Relaxed surfaces of Li2InAlS4 (I-4)

Miller indices refer to the conventional cell with roughly a = 5.7 Å, c = 10.6 Å. A slab's termination, or an adsorbate's site, needn't be the most stable one. Unless it was free, the lattice is the bulk crystal's, which may come from another functional.

A (101) slab (3 Al, 3 In, 6 Li and 12 S atoms), relaxed in r2SCAN with the first 10 atoms held:
24
Lattice="5.6385 0 0 -2.8193 6.0476 0 0 0 28.5914" pbc="T T F"
Li 2.819 2.367 11.445
S 4.332 0.568 12.158
In 0 4.733 12.692
S 1.349 2.775 13.369
Al 0 1.052 13.939
S -1.512 5.357 14.546
Li 2.819 3.419 15.186
S 4.289 1.557 15.682
Li 0 5.786 16.433
S 1.512 3.987 17.147
S -1.225 3.244 7.104
In 3.185 1.504 8.145
S 1.424 5.399 8.271
Al 0.022 3.755 8.872
S 1.277 1.95 9.573
Li 2.839 5.98 10.164
S -1.314 4.163 10.676
In 0.028 2.097 17.658
S 1.339 0.123 18.363
Al 2.745 4.484 19.001
S 4.086 2.686 19.488
Li 3.11 0.559 19.914
S 1.697 4.993 20.856
Li -0.044 3.568 21.004

A (100) slab (4 Al, 4 In, 8 Li and 16 S atoms), relaxed in r2SCAN:
32
Lattice="5.6385 0 0 0 10.7004 0 0 0 25.4963" pbc="T T F"
S 4.498 1.493 7.123
S 1.205 4.302 7.105
Li 0.012 5.914 8.2
Al 0.143 2.874 8.324
In 3.214 0.531 8.844
Li 2.57 5.013 8.762
S 4.419 4.102 9.82
S 1.329 1.611 9.905
S 4.176 9.264 9.911
S 1.513 6.806 10.006
Li 0.021 0.041 11.232
Al 2.817 8.127 11.296
Li 2.847 2.899 11.374
In 0.008 5.493 11.468
S 1.458 9.395 12.572
S 4.378 1.544 12.748
S 4.08 6.894 12.749
S 1.362 4.045 12.924
In 2.811 0.143 14.029
Li 5.611 8.249 14.122
Al 0.002 2.777 14.201
Li 2.798 5.391 14.264
S 1.307 1.455 15.49
S 4.282 3.914 15.585
S 1.49 6.961 15.591
S 4.039 9.452 15.676
In 5.244 5.882 16.652
Li 0.25 10.364 16.734
Al 2.676 8.224 17.172
Li 2.808 0.564 17.296
S 3.959 6.843 18.373
S 1.614 9.652 18.391

A (101) slab (3 Al, 3 In, 6 Li and 12 S atoms), relaxed in r2SCAN with the first 10 atoms held:
24
Lattice="5.6385 0 0 -2.8193 6.0476 0 0 0 28.6648" pbc="T T F"
S -1.512 5.357 11.518
Li 2.819 3.419 12.158
S 4.289 1.557 12.654
Li 0 5.786 13.405
S 1.512 3.987 14.119
In 0 2.105 14.653
S 1.349 0.147 15.33
Al 2.819 4.471 15.9
S 4.126 2.729 16.506
Li 2.819 0.79 17.147
S -1.214 4.149 7.519
Li 2.837 5.749 7.495
Li 3.097 2.564 8.66
S 4.303 0.561 9.161
In -0.106 4.703 9.577
S 1.326 2.783 10.31
Al 0.012 1.047 10.923
S 1.506 5.001 17.657
Li 0 3.247 18.411
S 1.444 1.363 19.092
In 2.829 5.424 19.733
Al 3.178 1.662 20.408
S -1.386 3.563 20.434
S 4.083 0.03 21.483

A (110) slab (3 Al, 3 In, 6 Li and 12 S atoms), relaxed in r2SCAN with the first 8 atoms held:
24
Lattice="6.6724 0 0 -1.9076 6.3939 0 0 0 24.4529" pbc="T T F"
S 4.727 3.973 11.157
Li 0 0 11.272
In 2.382 3.197 11.272
S 2.309 0.728 11.388
S 5.468 0.754 13.236
Al 3.336 0 13.266
Li -0.954 3.197 13.266
S 1.316 4.136 13.296
S 2.488 0.793 7.032
Li 2.462 3.09 7.45
S 4.742 3.923 7.386
In -1.44 6.28 7.712
Li 3.361 0.049 9.172
S 5.604 0.927 9.309
Al 5.715 3.185 9.272
S 1.161 3.979 9.265
S 2.329 0.817 15.116
In -1.892 6.37 15.256
Li 2.312 3.256 15.413
S 4.643 3.906 15.367
Al -0.58 3.051 16.82
Li 1.522 6.295 17.062
S 5.672 0.936 17.295
S 1.216 3.981 17.432

A (112) slab (4 Al, 4 In, 8 Li and 16 S atoms), relaxed in r2SCAN with the first 12 atoms held:
32
Lattice="6.6724 0 0 0 7.9741 0 0 0 26.9653" pbc="T T F"
In 4.29 0 12.625
Al 0.954 1.994 12.625
Li 4.29 3.987 12.625
Li 0.954 5.981 12.625
S 1.945 0.115 13.401
S 5.495 2.023 13.379
S 1.981 3.872 13.353
S 5.357 5.951 13.564
Li 1.908 0 15.822
Li 5.244 1.994 15.822
In 1.908 3.987 15.822
Al 5.244 5.981 15.822
S 5.171 5.413 7.645
In 6.547 4.17 9.354
Al 3.761 5.685 9.39
Li 0.092 7.813 9.429
Li 3.274 1.8 9.74
S 1.533 5.944 9.909
S 4.485 7.728 10.183
S 0.969 2.012 10.277
S 4.341 3.789 10.437
S 3.109 6.031 16.523
S 6.295 7.853 16.568
S 2.938 1.951 16.75
S 6.255 4.142 16.677
In 5.828 0.569 18.869
Li 3.228 5.857 18.926
Al 2.803 2.08 19.048
Li 5.972 3.823 19.121
S 3.697 0.092 19.806
S 0.696 2.037 19.916
S 3.791 3.832 19.863
